Relaxed structures from a DFT study of gaseous ZrCp2Me2; name: bis(cyclopentadienyl)dimethylzirconium

They can include metastable forms and fragments. An ion may have rearranged or come apart. Learned potentials proposed many of the starting structures.

The neutral form of ZrCp2Me2 (12 C, 16 H and 1 Zr atoms, singlet), relaxed in ωB97X-D3(BJ):
29
pbc="F F F"
Zr -0.036 -0.116 0.064
C -1.259 -1.073 -1.931
C 0.038 -0.725 -2.384
C 0.166 0.682 -2.298
C -1.058 1.203 -1.795
C -1.94 0.117 -1.58
H -1.654 -2.085 -1.842
H 0.807 -1.42 -2.717
H 1.042 1.264 -2.58
H -1.287 2.255 -1.626
H -2.955 0.182 -1.191
C 0.726 2.168 0.736
C 0.225 1.574 1.919
C 1.071 0.488 2.254
C 2.105 0.419 1.291
C 1.889 1.449 0.344
H 0.304 3.032 0.225
H -0.668 1.881 2.463
H 0.934 -0.193 3.093
H 2.912 -0.312 1.269
H 2.517 1.666 -0.52
C 0.978 -2.135 0.168
H 1.168 -2.4 1.223
H 1.944 -2.197 -0.364
H 0.32 -2.912 -0.259
C -1.836 -0.62 1.338
H -2.375 -1.475 0.893
H -2.567 0.2 1.457
H -1.511 -0.918 2.35

The cation of ZrCp2Me2 (12 C, 16 H and 1 Zr atoms, charge +1, doublet), relaxed in ωB97X-D3(BJ):
29
pbc="F F F"
Zr -0.025 -0.043 0.05
C -1.427 -0.936 -1.807
C -0.073 -1.173 -2.172
C 0.562 0.079 -2.342
C -0.401 1.096 -2.082
C -1.634 0.464 -1.769
H -2.184 -1.696 -1.609
H 0.392 -2.149 -2.32
H 1.596 0.236 -2.646
H -0.235 2.17 -2.164
H -2.571 0.965 -1.532
C 2.236 0.216 1.054
C 2.04 1.317 0.192
C 0.968 2.096 0.713
C 0.533 1.494 1.923
C 1.297 0.32 2.122
H 2.994 -0.561 0.934
H 2.614 1.537 -0.708
H 0.588 3.027 0.29
H -0.253 1.867 2.577
H 1.207 -0.362 2.969
C 0.135 -2.548 0.688
H -0.311 -2.133 1.603
H 1.222 -2.508 0.544
H -0.439 -3.286 0.125
C -1.944 0.104 1.188
H -2.698 -0.594 0.787
H -2.386 1.114 1.13
H -1.807 -0.114 2.261

The anion of ZrCp2Me2 (12 C, 16 H and 1 Zr atoms, charge -1, doublet), relaxed in ωB97X-D3(BJ):
29
pbc="F F F"
Zr -0.002 -0.012 0.004
C -0.962 -1.018 -2.127
C 0.107 -0.144 -2.48
C -0.3 1.179 -2.137
C -1.607 1.115 -1.568
C -2.006 -0.247 -1.573
H -0.952 -2.103 -2.216
H 1.047 -0.436 -2.948
H 0.275 2.087 -2.316
H -2.197 1.956 -1.201
H -2.935 -0.638 -1.159
C 1.312 2.046 0.358
C 0.441 1.944 1.483
C 0.871 0.822 2.248
C 1.981 0.239 1.603
C 2.263 0.984 0.427
H 1.28 2.826 -0.402
H -0.385 2.612 1.729
H 0.386 0.443 3.147
H 2.496 -0.667 1.918
H 3.066 0.783 -0.284
C 0.773 -2.224 0.206
H 0.931 -2.485 1.271
H 1.725 -2.432 -0.326
H 0.024 -2.945 -0.174
C -1.691 -0.799 1.44
H -2.211 -1.666 0.987
H -2.469 -0.051 1.7
H -1.262 -1.167 2.393
